Relaxed surfaces of TiAl4Cu (I4/mmm)

Miller indices refer to the conventional cell with roughly a = 4.0 Å, c = 22.4 Å. A slab's termination, or an adsorbate's site, needn't be the most stable one. Unless it was free, the lattice is the bulk crystal's, which may come from another functional.

A (116) slab (40 Al, 10 Cu and 10 Ti atoms), relaxed in PBEsol:
60
Lattice="5.5964 0 0 0 13.9825 0 0 0 23.9498" pbc="T T F"
Al 1.44 1.575 7.265
Al 4.156 1.575 7.265
Al 0 3.975 7.282
Al 1.4 6.417 7.34
Al 4.196 6.417 7.34
Al 2.798 8.81 7.408
Al 1.395 11.253 7.403
Al 4.201 11.253 7.403
Cu 2.798 13.305 7.439
Cu 0 13.486 7.439
Ti 2.798 3.998 7.618
Ti 0 8.797 7.742
Al 1.386 13.872 9.51
Al 4.21 13.872 9.51
Cu 0 11.684 9.568
Al 2.798 2.281 9.662
Al 1.388 4.771 9.723
Al 4.208 4.771 9.723
Cu 2.798 11.788 9.706
Ti 0 2.333 9.757
Al 0 7.154 9.806
Ti 2.798 7.178 9.89
Al 1.401 9.623 9.856
Al 4.196 9.623 9.856
Al 1.399 12.171 11.764
Al 4.197 12.171 11.764
Al 0 0.612 11.874
Ti 2.798 0.637 11.933
Cu 2.798 9.993 11.869
Al 1.399 3.063 11.975
Al 4.197 3.063 11.975
Ti 0 5.489 12.017
Al 2.798 5.514 12.076
Cu 0 10.116 12.08
Al 1.399 7.937 12.186
Al 4.197 7.937 12.186
Al 1.398 10.485 14.094
Al 4.199 10.485 14.094
Ti 0 12.93 14.06
Al 2.798 12.954 14.144
Al 1.41 1.355 14.227
Al 4.186 1.355 14.227
Ti 2.798 3.793 14.193
Cu 0 8.321 14.243
Al 0 3.845 14.288
Al 1.412 6.236 14.44
Al 4.184 6.236 14.44
Cu 2.798 8.425 14.382
Ti 2.798 11.311 16.208
Ti 0 2.127 16.332
Cu 2.798 6.622 16.511
Cu 0 6.803 16.511
Al 1.403 8.855 16.547
Al 4.193 8.855 16.547
Al 0 11.299 16.542
Al 1.398 13.692 16.609
Al 4.198 13.692 16.609
Al 2.798 2.151 16.668
Al 1.358 4.551 16.685
Al 4.239 4.551 16.685

A (118) slab (48 Al, 12 Cu and 12 Ti atoms), relaxed in PBEsol with the first 28 atoms held:
72
Lattice="5.5964 0 0 2.7982 15.8214 0 0 0 26.1505" pbc="T T F"
Ti 2.798 13.27 10.89
Al 5.596 13.254 10.874
Al 4.197 15.662 11.305
Al 6.995 15.662 11.305
Cu 2.798 1.928 11.415
Cu 5.596 2.016 11.503
Al 1.399 4.103 11.613
Al 4.197 4.103 11.613
Ti 2.798 6.496 12.028
Al 5.596 6.512 12.044
Al 4.197 8.893 12.448
Al 6.995 8.893 12.448
Al 2.798 11.274 12.852
Ti 5.596 11.29 12.868
Al 4.197 13.683 13.283
Al 6.995 13.683 13.283
Cu 2.798 15.77 13.392
Cu 2.798 0.037 13.481
Al 1.399 2.124 13.59
Al 4.197 2.124 13.59
Al 2.798 4.532 14.021
Ti 5.596 4.517 14.006
Al 1.399 6.913 14.425
Al 4.197 6.913 14.425
Ti 2.798 9.31 14.845
Al 5.596 9.295 14.83
Al 4.197 11.703 15.261
Al 6.995 11.703 15.261
Al 1.416 4.129 7.395
Al 4.181 4.129 7.395
Cu 2.798 6.138 7.371
Cu 5.596 6.238 7.43
Al 4.179 8.255 7.532
Al 7.014 8.255 7.532
Al 5.596 10.553 7.933
Ti 2.798 10.504 8.274
Al 4.198 12.907 8.319
Al 6.995 12.907 8.319
Al 2.798 15.238 8.734
Ti 5.596 15.183 9.072
Al 1.433 1.764 9.166
Al 4.163 1.764 9.166
Cu 5.596 3.781 9.462
Cu 2.798 3.974 9.572
Al 1.376 6.106 9.565
Al 4.22 6.106 9.565
Al 2.798 8.464 10.017
Ti 5.596 8.499 10.149
Al 4.217 10.908 10.466
Al 6.976 10.908 10.466
Cu 5.596 13.792 15.391
Cu 2.798 13.882 15.528
Al 1.413 0.129 15.587
Al 4.184 0.129 15.587
Ti 2.798 2.562 15.936
Al 5.596 2.571 16.008
Al 1.383 4.938 16.396
Al 4.214 4.938 16.396
Ti 5.596 7.345 16.752
Al 2.798 7.432 16.969
Al 4.257 9.776 17.316
Al 6.936 9.776 17.316
Cu 2.798 11.823 17.351
Cu 5.596 11.986 17.416
Al 4.188 13.992 17.749
Al 7.004 13.992 17.749
Ti 5.596 0.625 17.793
Al 2.798 0.569 18.12
Al 1.402 2.92 18.52
Al 4.194 2.92 18.52
Ti 2.798 5.263 18.573
Al 5.596 5.304 18.808

A (114) slab (40 Al, 10 Cu and 10 Ti atoms), relaxed in PBEsol with the first 22 atoms held:
60
Lattice="5.5964 0 0 2.7982 12.5044 0 0 0 26.8587" pbc="T T F"
Cu 2.798 1.187 11.445
Cu 5.596 1.299 11.501
Al 4.197 11.677 12.002
Al 6.995 11.677 12.002
Ti 2.798 9.276 12.364
Al 5.596 9.256 12.355
Al 4.197 6.869 12.725
Al 6.995 6.869 12.725
Al 2.798 4.482 13.094
Ti 5.596 4.462 13.085
Al 1.399 2.061 13.447
Al 4.197 2.061 13.447
Cu 2.798 12.439 13.948
Cu 2.798 0.047 14.004
Al 4.197 10.425 14.504
Al 6.995 10.425 14.504
Al 2.798 8.003 14.857
Ti 5.596 8.023 14.867
Al 1.399 5.617 15.227
Al 4.197 5.617 15.227
Ti 2.798 3.21 15.587
Al 5.596 3.23 15.597
Al 5.597 11.652 7.287
Ti 2.799 11.589 7.527
Al 4.198 9.281 7.603
Al 6.995 9.281 7.603
Al 2.798 6.891 7.941
Al 1.364 4.577 8.331
Al 4.233 4.577 8.331
Ti 5.597 6.977 8.274
Cu 5.596 2.436 8.89
Cu 2.799 2.616 8.916
Al 1.415 0.458 9.372
Al 4.182 0.458 9.372
Al 2.798 10.471 9.886
Ti 5.597 10.485 9.954
Al 4.18 8.107 10.216
Al 7.014 8.107 10.216
Al 5.596 5.673 10.59
Ti 2.798 5.726 10.676
Al 1.411 3.304 10.886
Al 4.185 3.304 10.886
Al 1.419 0.817 15.985
Al 4.177 0.816 15.984
Cu 5.596 11.213 16.45
Cu 2.798 11.361 16.532
Al 4.192 9.199 17.018
Al 7 9.199 17.018
Ti 2.798 6.751 17.29
Al 5.596 6.729 17.466
Ti 5.596 1.984 17.924
Al 1.401 4.374 17.892
Al 4.194 4.375 17.893
Al 2.798 2.033 18.271
Al 4.197 12.164 18.644
Al 6.996 12.164 18.644
Cu 2.798 10.058 18.941
Cu 5.596 10.153 18.966
Al 4.215 8.029 19.443
Al 6.977 8.029 19.444
